Relaxed structures: P63/mmc Mg(0001) on R-3m RbTmO2(0001)

13 cells of Mg(0001) on 12 of RbTmO2(0001), with [2-750] along [01-10]; the film is strained by +4.1% and +4.1% in the plane and −1.9% along its normal. The learned potential PET-MAD placed the film on the substrate, for up to three pairs of terminations. DFT then relaxed up to 6 Å on each side of the interface, with the rest of the substrate held and the rest of the film rigid, and the same atoms of each slab alone.

The interface (Mg65O72Rb36Tm36), relaxed in r2SCAN+rVV10:
209
Lattice="-10.2098 5.8946 0 -10.2098 -5.8946 0 0 0 48" pbc="T T F"
Rb -8.635 -3.022 7.352
Rb -17.143 -0.075 7.352
Rb -10.336 -0.075 7.352
Rb -3.53 -0.075 7.352
Rb -12.038 2.872 7.352
Rb -5.231 2.873 7.352
O -6.87 -3.964 9.2
O -15.378 -1.017 9.2
O -8.572 -1.017 9.2
O -1.765 -1.017 9.2
O -10.273 1.931 9.2
O -3.467 1.931 9.2
O -10.17 -3.903 9.305
O -18.678 -0.956 9.305
O -11.871 -0.956 9.305
O -5.065 -0.956 9.305
O -13.573 1.992 9.305
O -6.766 1.992 9.305
Tm -11.907 -4.907 10.311
Tm -13.608 -1.96 10.311
Tm -6.802 -1.96 10.311
Tm -15.31 0.988 10.311
Tm -8.503 0.988 10.311
Tm -10.205 3.935 10.311
Tm -8.521 -4.917 10.459
Tm -10.223 -1.97 10.459
Tm -3.417 -1.97 10.459
Tm -11.925 0.977 10.459
Tm -5.118 0.977 10.459
Tm -6.82 3.925 10.459
O -11.949 -2.966 11.55
O -5.143 -2.966 11.55
O -15.293 -2.931 11.603
O -8.486 -2.931 11.603
O -16.994 0.017 11.603
O -13.651 -0.019 11.55
O -10.188 0.017 11.603
O -6.845 -0.019 11.55
O -3.381 0.017 11.603
O -0.038 -0.019 11.55
O -8.546 2.928 11.55
O -11.889 2.964 11.603
Rb -10.21 -3.93 13.655
Rb -6.807 -3.93 13.655
Rb -15.315 -0.982 13.655
Rb -11.912 -0.982 13.655
Rb -8.508 -0.982 13.655
Rb -5.105 -0.982 13.655
Rb -1.702 -0.982 13.655
Rb -13.613 1.965 13.655
Rb -10.21 1.965 13.655
Rb -6.807 1.965 13.655
Rb -3.403 1.965 13.655
Rb -8.508 4.912 13.655
O -8.508 -4.912 15.762
O -13.613 -1.965 15.762
O -10.21 -1.965 15.762
O -6.807 -1.965 15.762
O -3.403 -1.965 15.762
O -15.315 0.982 15.762
O -11.912 0.982 15.762
O -8.508 0.982 15.762
O -5.105 0.982 15.762
O -1.702 0.982 15.762
O -10.21 3.93 15.762
O -6.806 3.93 15.762
Tm -11.912 -2.947 16.885
Tm -8.508 -2.947 16.885
Tm -5.105 -2.947 16.885
Tm -17.016 0 16.885
Tm -13.613 0 16.885
Tm -10.21 0 16.885
Tm -6.807 0 16.885
Tm -3.403 0 16.885
Tm 0 0 16.885
Tm -11.912 2.947 16.885
Tm -8.508 2.947 16.885
Tm -5.105 2.947 16.885
O -10.21 -3.93 18.008
O -6.807 -3.93 18.008
O -15.315 -0.982 18.008
O -11.912 -0.982 18.008
O -8.508 -0.982 18.008
O -5.105 -0.982 18.008
O -1.702 -0.982 18.008
O -13.613 1.965 18.008
O -10.21 1.965 18.008
O -6.807 1.965 18.008
O -3.403 1.965 18.008
O -8.508 4.912 18.008
Rb -8.508 -4.912 20.115
Rb -13.613 -1.965 20.115
Rb -10.21 -1.965 20.115
Rb -6.807 -1.965 20.115
Rb -3.403 -1.965 20.115
Rb -15.315 0.982 20.115
Rb -11.912 0.982 20.115
Rb -8.508 0.982 20.115
Rb -5.105 0.982 20.115
Rb -1.702 0.982 20.115
Rb -10.21 3.93 20.115
Rb -6.807 3.93 20.115
O -10.179 -5.876 22.232
O -8.531 -2.96 22.181
O -11.88 -2.929 22.232
O -5.074 -2.929 22.232
O -17.039 -0.012 22.18
O -13.582 0.019 22.232
O -10.232 -0.012 22.18
O -6.775 0.019 22.232
O -3.426 -0.013 22.18
O -11.934 2.935 22.181
O -5.128 2.935 22.18
O -8.477 2.966 22.232
Tm -13.604 -3.924 23.283
Tm -6.797 -3.924 23.285
Tm -15.305 -0.976 23.284
Tm -8.499 -0.976 23.285
Tm -1.692 -0.976 23.284
Tm -10.2 1.971 23.284
Tm -10.222 -3.935 23.415
Tm -11.923 -0.988 23.414
Tm -5.117 -0.988 23.413
Tm -13.625 1.959 23.416
Tm -6.818 1.959 23.416
Tm -8.52 4.907 23.414
O -13.657 -1.99 24.375
O -6.851 -1.99 24.377
O -15.36 0.957 24.377
O -8.553 0.957 24.377
O -1.747 0.957 24.378
O -10.254 3.905 24.376
O -8.45 -4.877 24.473
O -16.957 -1.93 24.473
O -10.151 -1.929 24.473
O -3.344 -1.93 24.473
O -11.852 1.018 24.474
O -5.046 1.018 24.473
Rb -15.196 -2.878 26.352
Rb -8.403 -2.884 26.354
Rb -16.917 0.06 26.353
Rb -10.104 0.063 26.354
Rb -3.308 0.058 26.351
Rb -11.798 3.015 26.353
Mg -8.414 -4.508 30.402
Mg -11.56 -3.596 30.351
Mg -14.699 -2.691 30.42
Mg -6.062 -2.24 30.359
Mg -9.201 -1.332 30.412
Mg -12.344 -0.422 30.363
Mg -3.704 0.031 30.422
Mg -15.485 0.482 30.392
Mg -6.846 0.934 30.353
Mg -9.99 1.845 30.398
Mg -13.13 2.752 30.396
Mg -7.629 4.107 30.376
Mg -10.775 5.02 30.37
Mg -10.257 -4.955 32.95
Mg -13.388 -4.05 32.964
Mg -7.892 -2.692 32.961
Mg -11.042 -1.785 32.952
Mg -2.394 -1.333 32.964
Mg -14.177 -0.872 32.959
Mg -5.547 -0.424 32.953
Mg -17.32 0.025 32.96
Mg -8.679 0.486 32.958
Mg -11.823 1.386 32.958
Mg -14.969 2.301 32.954
Mg -6.33 2.746 32.956
Mg -9.468 3.662 32.953
Mg -8.417 -4.501 35.501
Mg -11.559 -3.594 35.501
Mg -14.7 -2.687 35.501
Mg -6.061 -2.233 35.501
Mg -9.203 -1.326 35.501
Mg -12.344 -0.42 35.501
Mg -3.705 0.034 35.501
Mg -15.486 0.487 35.501
Mg -6.846 0.941 35.501
Mg -9.988 1.848 35.501
Mg -13.129 2.754 35.501
Mg -7.632 4.115 35.501
Mg -10.773 5.022 35.501
Mg -10.249 -4.959 38.066
Mg -13.39 -4.052 38.066
Mg -7.893 -2.692 38.066
Mg -11.034 -1.785 38.066
Mg -2.395 -1.332 38.066
Mg -14.175 -0.878 38.066
Mg -5.536 -0.425 38.066
Mg -17.317 0.028 38.066
Mg -8.678 0.482 38.066
Mg -11.819 1.389 38.066
Mg -14.961 2.296 38.066
Mg -6.322 2.749 38.066
Mg -9.463 3.656 38.066
Mg -8.416 -4.502 40.631
Mg -11.557 -3.595 40.631
Mg -14.699 -2.688 40.631
Mg -6.06 -2.235 40.631
Mg -9.201 -1.328 40.631
Mg -12.343 -0.421 40.631
Mg -3.704 0.032 40.631
Mg -15.484 0.486 40.631
Mg -6.845 0.939 40.631
Mg -9.987 1.846 40.631
Mg -13.128 2.753 40.631
Mg -7.63 4.114 40.631
Mg -10.772 5.02 40.631

The strained slab of P63/mmc Mg(0001) alone (Mg65), relaxed in r2SCAN+rVV10:
65
Lattice="-10.2098 5.8946 0 -10.2098 -5.8946 0 0 0 24" pbc="T T F"
Mg -8.417 -4.505 6.89
Mg -11.558 -3.596 6.893
Mg -14.698 -2.689 6.887
Mg -6.062 -2.237 6.892
Mg -9.2 -1.328 6.893
Mg -12.344 -0.422 6.889
Mg -3.704 0.033 6.893
Mg -15.488 0.483 6.891
Mg -6.844 0.94 6.89
Mg -9.988 1.847 6.894
Mg -13.128 2.751 6.892
Mg -7.63 4.111 6.89
Mg -10.774 5.018 6.893
Mg -10.252 -4.958 9.443
Mg -13.393 -4.048 9.446
Mg -7.897 -2.693 9.443
Mg -11.035 -1.78 9.445
Mg -2.397 -1.33 9.447
Mg -14.174 -0.874 9.445
Mg -5.54 -0.424 9.444
Mg -17.317 0.032 9.445
Mg -8.673 0.486 9.445
Mg -11.818 1.391 9.447
Mg -14.962 2.298 9.445
Mg -6.316 2.754 9.444
Mg -9.46 3.659 9.443
Mg -8.418 -4.502 11.983
Mg -11.559 -3.595 11.983
Mg -14.701 -2.688 11.983
Mg -6.062 -2.235 11.983
Mg -9.203 -1.328 11.983
Mg -12.344 -0.421 11.983
Mg -3.705 0.032 11.983
Mg -15.486 0.486 11.983
Mg -6.847 0.939 11.983
Mg -9.988 1.846 11.983
Mg -13.13 2.753 11.983
Mg -7.632 4.113 11.983
Mg -10.774 5.02 11.983
Mg -10.249 -4.961 14.547
Mg -13.391 -4.054 14.547
Mg -7.893 -2.694 14.547
Mg -11.034 -1.787 14.547
Mg -2.395 -1.333 14.547
Mg -14.176 -0.88 14.547
Mg -5.537 -0.426 14.547
Mg -17.317 0.027 14.547
Mg -8.678 0.48 14.547
Mg -11.82 1.387 14.547
Mg -14.961 2.294 14.547
Mg -6.322 2.748 14.547
Mg -9.464 3.655 14.547
Mg -8.416 -4.503 17.113
Mg -11.558 -3.596 17.113
Mg -14.699 -2.69 17.113
Mg -6.06 -2.236 17.113
Mg -9.202 -1.329 17.113
Mg -12.343 -0.422 17.113
Mg -3.704 0.031 17.113
Mg -15.485 0.485 17.113
Mg -6.846 0.938 17.113
Mg -9.987 1.845 17.113
Mg -13.129 2.752 17.113
Mg -7.631 4.112 17.113
Mg -10.772 5.019 17.113
